Relaxed structures: amorphous Al44Ta39Hf17 oxide

A learned potential made each cell by melting and quenching, and DFT then relaxed it at 0 K.

A cell of the glass, with its volume free (Al15Hf6O67Ta13), relaxed in r2SCAN+rVV10:
101
Lattice="10.7503 0 0 0 10.7503 0 0 0 10.7503" pbc="T T T"
O 2.021 9.336 0.021
O 7.157 0.486 0.1
Ta 4.478 6.101 0.063
O 6.429 6.485 0.063
O 1.07 1.312 0.157
O 3.772 0.374 0.431
O 7.955 3.399 0.6
O 3.165 4.686 0.706
Ta 5.405 0.91 1.204
O 8.635 6.359 1.243
O 7.132 8.843 1.394
Ta 8.522 10.296 1.407
O 5.417 4.941 1.51
O 0.661 5.665 1.465
O 4.394 7.776 1.474
O 9.432 1.226 1.655
Al 7.005 5.673 1.887
Hf 2.776 9.13 1.892
Ta 0.744 1.772 2.052
Al 8.669 2.867 2.133
O 2.275 2.73 2.25
Al 9.802 5.279 2.182
O 10.329 3.462 2.286
Hf 3.985 3.831 2.403
Al 5.735 8.453 2.479
O 9.603 9.286 2.519
O 1.555 0.038 2.593
O 7.004 0.338 2.571
O 5.1 2.114 2.594
O 1.51 7.913 2.57
O 4.588 10.048 2.599
O 8.049 4.561 2.869
O 6.425 6.872 3.058
O 2.779 5.344 3.195
Al 1.288 6.361 3.245
O 8.074 2.32 3.709
O 10.313 6.054 3.702
O 0.401 1.528 4.117
O 5.971 9.023 4.249
Al 9.464 8.99 4.195
O 4.715 4.177 4.303
O 2.774 9.354 4.338
Al 1.399 10.7 4.435
Ta 6.934 0.983 4.477
Al 4.483 9.974 4.51
O 8.426 10.404 4.645
Al 7.694 3.861 4.664
O 8.557 7.7 4.88
O 5.137 0.744 5.094
Ta 3.426 5.241 5.07
O 1.88 6.737 5.085
Hf 6.525 7.249 5.119
O 9.405 4.04 5.224
O 1.644 4.264 5.227
Al 9.251 5.999 5.182
O 4.386 6.94 5.247
O 10.737 9.775 5.21
O 7.446 5.482 5.344
O 6.556 2.748 5.502
Hf 0.235 2.978 5.58
Al 2.974 8.089 5.696
O 2.314 0.75 5.804
Ta 9.339 0.035 6.402
O 4.052 9.484 6.368
O 7.609 0.884 6.452
O 10.192 6.385 6.57
O 10.471 1.418 6.928
O 3.291 4.932 6.985
Hf 1.159 5.773 7.01
O 6.265 8.044 6.972
Al 6.113 1.92 7.087
Ta 3.45 0.558 7.275
O 2.404 7.586 7.307
O 4.285 2.382 7.446
O 0.448 3.805 7.47
O 8.983 9.594 7.698
O 5.476 0.259 7.837
Ta 5.384 9.025 8.249
Al 3.739 3.879 8.34
O 6.857 2.853 8.359
O 2.064 1.121 8.557
O 0.703 9.028 8.687
O 3.371 9.869 8.709
Hf 0.403 2.471 9.012
O 1.086 6.277 9.018
Al 9.807 8.786 8.987
Ta 2.266 8.061 9.191
O 2.272 3.665 9.318
O 4.669 4.985 9.338
O 9.049 7.233 9.265
O 4.342 7.685 9.262
O 9.256 1.764 9.388
O 6.722 8.836 9.507
Ta 7.502 2.226 9.977
Al 2.359 0.235 10.134
O 10.716 3.941 10.301
Ta 1.453 5.074 10.555
Ta 7.889 7.645 10.641
O 9.191 9.377 10.588
O 5.538 2.295 10.709
O 2.596 6.833 10.699

A cell of the glass, with its volume free (Al15Hf6O67Ta13), relaxed in r2SCAN+rVV10:
101
Lattice="10.7577 0 0 0 10.7577 0 0 0 10.7577" pbc="T T T"
Al 9.445 2.337 0.144
Ta 4.62 4.778 0.209
Al 1.057 4.679 0.334
O 0.36 6.436 0.324
Ta 0.277 10.482 0.301
O 2.814 4.544 0.621
O 5.732 6.457 0.729
O 8.467 9.444 0.864
O 1.482 0.933 0.995
O 8.475 3.419 1.322
O 3.23 7.722 1.265
O 9.623 1.01 1.417
Al 5.251 10.586 1.587
O 6.679 0.929 1.703
O 5.365 3.83 1.688
O 0.31 9.013 1.692
O 5.699 8.903 1.765
Al 8.243 0.066 1.917
O 0.3 4.122 1.97
O 9.36 6.259 2.147
Al 6.146 7.289 2.178
Al 2.444 1.117 2.4
Ta 0.197 7.267 2.381
Hf 6.709 2.795 2.638
O 3.993 0.337 2.66
O 2.577 2.806 2.801
Ta 9.189 4.435 2.791
O 1.721 6.158 2.817
Al 3.299 7.077 2.882
O 4.959 6.441 3.241
O 7.412 7.584 3.347
O 7.366 4.85 3.41
O 1.677 0.173 3.679
O 8.664 2.585 3.732
Ta 1.496 4.002 3.68
O 8.112 10.537 3.666
O 2.976 8.358 3.962
O 10.551 7.512 4.245
O 5.962 2.222 4.324
O 10.347 4.912 4.283
Al 6.275 5.925 4.404
Ta 7.113 8.98 4.618
O 5.494 9.955 4.62
Hf 3.456 10.097 4.553
Al 8.774 1.123 4.727
O 0.725 2.682 4.746
O 2.776 4.774 4.798
Al 1.01 0.995 5.07
O 10.182 0.297 5.437
O 6.095 7.419 5.397
O 5.618 4.732 5.494
O 8.565 8.905 5.721
O 2.604 0.93 5.848
Ta 10.156 6.311 5.779
Al 3.946 4.737 6.055
O 7.866 1.425 6.234
Hf 6.2 2.805 6.183
O 8.422 5.927 6.243
O 3.33 9.119 6.437
Al 9.994 9.518 6.596
O 4.237 3.085 6.74
O 0.486 5.04 6.693
Hf 4.977 7.979 6.965
O 3.619 6.135 7.067
O 10.415 7.694 7.105
Al 3.087 1.866 7.238
O 6.073 9.598 7.234
O 0.841 10 7.199
O 7.207 3.951 7.54
O 9.817 2.478 7.678
O 1.812 2.802 7.924
O 6.209 6.738 7.952
O 8.945 10.112 7.952
O 6.276 1.699 8.093
Ta 2.368 9.642 8.146
O 3.604 0.515 8.23
Ta 8.424 1.22 8.172
Ta 0.291 3.796 8.217
Ta 7.691 5.749 8.291
Al 2.768 6.261 8.583
O 1.719 7.705 8.619
O 9.709 5.343 8.698
O 4.102 8.726 8.794
Hf 5.468 10.556 8.875
O 8.633 7.372 9.071
Al 6.599 3.278 9.164
O 1.421 5.28 9.184
Ta 10.684 7.022 9.241
O 7.372 0.179 9.594
O 8.114 2.5 9.683
O 4.925 3.421 9.717
O 9.98 0.796 9.786
O 7.011 4.925 9.82
O 4.035 6.28 9.751
O 6.488 8.654 9.812
Ta 8.263 9.211 9.767
O 10.319 8.786 9.923
O 1.723 10.07 9.867
O 0.026 3.428 10.218
Hf 4.617 8.098 10.722
O 4.655 10.352 10.725

A cell of the glass, with its volume free (Al15Hf5O65Ta13), relaxed in r2SCAN+rVV10:
98
Lattice="10.5017 0 0 0 10.5017 0 0 0 10.5017" pbc="T T T"
Al 1.78 0.153 0.037
O 7.405 0.492 0.017
O 6.112 5.629 0.141
Hf 9.041 9.489 0.302
O 9.621 2.639 0.43
O 9.223 5.632 0.544
O 3.659 0.039 0.82
O 0.934 4.153 0.913
Ta 2.749 4.706 1.26
O 2.02 6.643 1.29
Ta 3.927 7.599 1.318
O 10.211 8.327 1.346
O 7.544 3.813 1.388
O 3.49 3.033 1.586
O 5.645 8.142 1.738
O 1.325 0.324 1.827
O 5.949 1.302 1.791
Al 6.163 5.081 1.892
O 8.84 0.174 1.988
Hf 9.458 4.117 2.006
O 4.387 5.839 1.985
Al 0.556 7.09 2.215
Al 4.756 2.361 2.503
O 3.133 8.661 2.565
Al 2.892 10.365 2.619
Al 7.273 0.587 2.685
Al 10.354 0.634 2.779
O 5.608 3.78 3.035
O 9.942 5.884 3.028
O 6.891 6.178 3.119
O 9.993 2.359 3.158
O 2.342 4.977 3.331
O 3.93 1.093 3.373
Al 6.377 7.937 3.372
O 6.5 9.779 3.503
O 1.348 7.45 3.829
O 8.239 4.147 4.086
O 10.317 10.004 4.136
O 7.681 1.284 4.26
O 7.897 8.105 4.421
Al 8.863 2.545 4.525
O 2.345 10.183 4.48
Hf 8.614 6.233 4.643
Ta 2.487 6.056 4.81
O 5.264 7.966 4.808
Hf 5.938 4.241 4.944
O 1.75 2.405 5.102
Ta 3.299 1.405 5.197
Ta 0.935 8.917 5.158
O 4.581 2.786 5.281
O 4.326 5.61 5.261
Ta 7.187 9.869 5.377
O 10.051 7.415 5.699
O 1.383 5.072 5.946
O 6.797 5.905 5.862
O 9.761 2.686 6.036
O 5.714 0.253 6.136
O 2.362 7.687 6.071
O 8.673 0.068 6.335
O 7.075 3.251 6.354
O 9.278 5.196 6.535
Ta 5.363 7.116 6.491
Ta 1.111 3.335 6.747
O 3.189 0.515 6.846
O 6.893 8.506 6.802
O 0.544 9.489 6.944
Al 10.128 6.625 7.292
O 4.28 8.66 7.292
Ta 8.551 3.599 7.378
O 2.754 3.144 7.546
O 0.88 1.443 7.619
Al 4.765 10.324 7.581
O 3.949 6.242 7.724
Ta 9.847 0.214 7.859
O 1.089 6.895 8.23
Ta 2.679 7.879 8.209
Al 2.617 1.534 8.3
O 8.686 1.888 8.402
O 0.12 3.818 8.42
O 8.827 6.872 8.429
O 6.206 6.856 8.484
Al 7.122 8.512 8.606
O 8.653 9.462 8.69
O 4.172 0.934 8.88
O 7.799 4.281 9.013
O 5.867 9.77 8.979
O 2.257 9.428 9.221
Al 4.787 6.002 9.349
O 0.019 0.015 9.835
O 1.869 1.853 9.916
Ta 7.909 6.158 9.905
O 3.879 7.532 9.876
O 5.739 2.411 10.004
Al 0.567 3.064 10.027
O 3.547 4.924 10.097
Hf 7.724 2.508 10.245
Ta 5.367 0.609 10.379
O 7.625 8.021 10.404

A cell of the glass, with its volume free (Al15Hf6O67Ta13), relaxed in r2SCAN+rVV10:
101
Lattice="10.8632 0 0 0 10.8632 0 0 0 10.8632" pbc="T T T"
O 1.705 3.516 0.049
O 4.021 7.369 0.115
O 1.752 8.627 0.083
O 7.543 4.194 0.431
Hf 10.648 9.046 0.518
O 6.55 10.009 0.483
O 9.82 0.034 0.754
Ta 6.5 2.701 0.765
Al 2.726 6.486 0.799
O 6.572 7.316 0.796
O 1.267 1.091 1.002
O 3.538 4.897 1.217
O 0.137 5.034 1.329
O 7.558 1.297 1.463
Al 10.058 3.589 1.726
Al 6.436 8.774 1.724
O 10.149 7.753 2.117
O 1.057 9.639 2.191
O 1.901 7.017 2.289
O 5.637 3.322 2.362
Al 0.272 6.289 2.467
O 8.787 4.291 2.678
Ta 0.307 0.561 2.771
O 10.479 2.289 2.755
O 5.192 9.2 2.886
Ta 3.942 4.04 2.962
O 7.621 8.499 3.018
O 2.546 2.901 3.324
Al 1.796 8.509 3.275
Al 9.32 8.722 3.403
O 9.744 10.374 3.439
O 0.13 5.616 4.028
O 1.47 0.553 4.189
O 3.848 5.406 4.167
O 6.874 5.795 4.156
O 4.229 0.61 4.285
Ta 8.023 4.351 4.324
Al 7.257 7.455 4.42
O 3.082 8.858 4.424
Ta 4.875 9.793 4.608
O 7.17 2.797 4.724
O 9.041 7.623 4.813
O 0.828 8.054 4.786
O 4.526 3.134 4.934
Hf 2.697 1.87 5.159
O 6.098 8.215 5.446
Ta 10.413 6.432 5.623
O 6.435 10.76 5.551
O 9.23 4.871 5.695
Hf 5.851 1.943 6.013
O 2.32 3.662 6.233
Hf 4.087 4.762 6.219
O 3.728 6.866 6.226
Ta 2.297 8.167 6.193
O 9.391 10.455 6.286
O 1.048 1.597 6.531
O 1.25 6.459 6.622
O 4.103 9.309 6.59
O 3.999 1.18 6.742
O 5.897 5.86 6.918
Al 5.263 7.548 6.89
O 7.68 1.653 7.073
O 1.358 9.621 7.157
Ta 7.649 10.473 7.158
O 5.473 3.451 7.321
O 9.68 6.849 7.377
Hf 10.785 0.262 7.473
Al 1.24 3.083 7.586
Al 4.373 10.672 7.784
O 7.938 8.708 7.874
Al 6.402 4.717 8.157
O 3.311 4.949 8.205
O 6.052 10.747 8.166
O 2.483 7.689 8.27
Al 1.853 5.966 8.358
O 10.377 2.139 8.46
O 0.69 4.554 8.5
Al 8.491 2.195 8.552
O 7.988 3.942 8.571
O 5.395 7.977 8.595
O 8.816 0.174 8.811
O 2.248 2.335 8.939
Ta 9.047 7.607 8.971
Ta 1.947 9.263 9.229
O 3.449 10.311 9.193
O 7.483 6.34 9.278
O 10.79 8.427 9.299
O 0.755 0.021 9.419
O 5.363 5.052 9.683
O 7.448 1.782 9.974
Hf 3.491 3.837 9.966
Al 8.376 4.936 9.981
O 9.814 5.918 10.055
Ta 5.593 6.93 10.115
O 1.824 5.959 10.222
Ta 0.798 1.907 10.294
Al 0.409 4.826 10.379
O 4.853 2.571 10.65
O 8.735 8.869 10.569
Ta 8.053 0.069 10.79
O 10.131 3.128 10.825

A cell of the glass, with its volume free (Al15Hf6O67Ta13), relaxed in r2SCAN+rVV10:
101
Lattice="10.6586 0 0 0 10.6586 0 0 0 10.6586" pbc="T T T"
Ta 9.181 5.893 0.218
Ta 5.263 4.822 0.264
Al 6.617 7.774 0.314
Hf 1.198 8.702 0.29
O 7.724 1.356 0.45
O 2.529 1.953 0.456
O 9.661 3.458 0.541
O 0.03 7.11 0.491
O 2.851 9.79 0.548
O 6.634 9.565 0.611
O 0.119 10.556 0.574
Al 2.443 3.681 0.737
O 8.08 7.15 1.015
Al 3.892 8.183 1.057
O 5.406 6.794 1.306
O 3.74 4.69 1.425
Ta 3.399 0.686 1.506
O 2.424 7.382 1.517
Ta 7.24 0.261 1.918
O 5.318 1.193 2.042
O 9.974 5.381 1.951
Al 10.311 3.594 2.214
O 6.193 4.366 2.173
O 4.435 9.433 2.23
O 1.447 3.743 2.277
O 8.832 10.121 2.254
O 0.549 8.801 2.507
Hf 0.671 6.799 2.597
Ta 0.037 10.638 2.603
O 1.909 0.518 2.661
O 10.107 1.852 2.744
O 3.642 2.517 2.942
O 7.375 1.904 3.195
Ta 5.539 2.796 3.239
Al 5.739 5.885 3.197
O 6.609 9.947 3.61
Ta 2.742 4.236 3.718
O 2.043 5.948 3.781
O 9.651 3.896 3.865
O 5.016 7.343 3.941
O 4.632 4.634 4.008
Ta 4.97 9.17 4.033
O 9.976 6.799 4.162
O 7.074 5.946 4.443
O 3.154 9.777 4.448
Hf 9.001 2.035 4.545
O 10.013 10.646 4.583
O 5.433 2.315 5.044
Ta 9.038 5.394 4.95
O 2.052 3.556 5.256
O 7.854 3.585 5.453
O 5.109 10.163 5.852
Al 9.978 9.631 6.128
O 7.678 1.166 6.164
O 10.222 2.295 6.231
Al 6.518 6.155 6.15
O 1.297 9.384 6.215
Ta 3.004 10.294 6.24
O 10.219 4.967 6.288
O 8.046 9.167 6.348
Al 6.738 10.342 6.533
O 2.313 1.285 6.623
Al 1.253 2.737 6.572
Ta 6.36 2.945 6.625
O 5.797 4.697 6.824
O 8.169 6.223 6.755
O 5.652 7.527 6.794
O 10.044 8.111 7.185
O 3.204 6.557 7.367
Al 9.115 1.654 7.473
O 9.797 0.046 7.555
O 3.44 9.133 7.743
O 5.072 2.102 7.763
Al 9.681 5.803 7.776
Hf 1.411 8.01 7.803
O 7.735 2.648 8.111
O 1.386 3.512 8.146
O 0.751 6.139 8.153
Ta 8.229 8.424 8.234
Ta 4.579 7.572 8.335
O 6.51 9.986 8.271
Hf 2.44 5.307 8.846
O 9.45 4.519 9.069
O 9.095 6.897 9.134
O 0.86 9.457 9.088
O 9.954 1.85 9.187
O 6.688 7.559 9.163
Al 10.206 0.001 9.426
Al 4.569 2.273 9.412
Al 0.153 3.442 9.518
O 4.626 5.947 9.465
O 2.415 7.412 9.569
O 8.82 9.514 9.573
O 3.65 3.762 9.783
Al 5.689 10.089 9.823
Hf 7.984 3.046 10.079
O 4.755 8.551 10.126
O 4.62 0.722 10.191
O 5.891 3.084 10.322
O 1.264 4.549 10.421
O 7.325 4.988 10.563
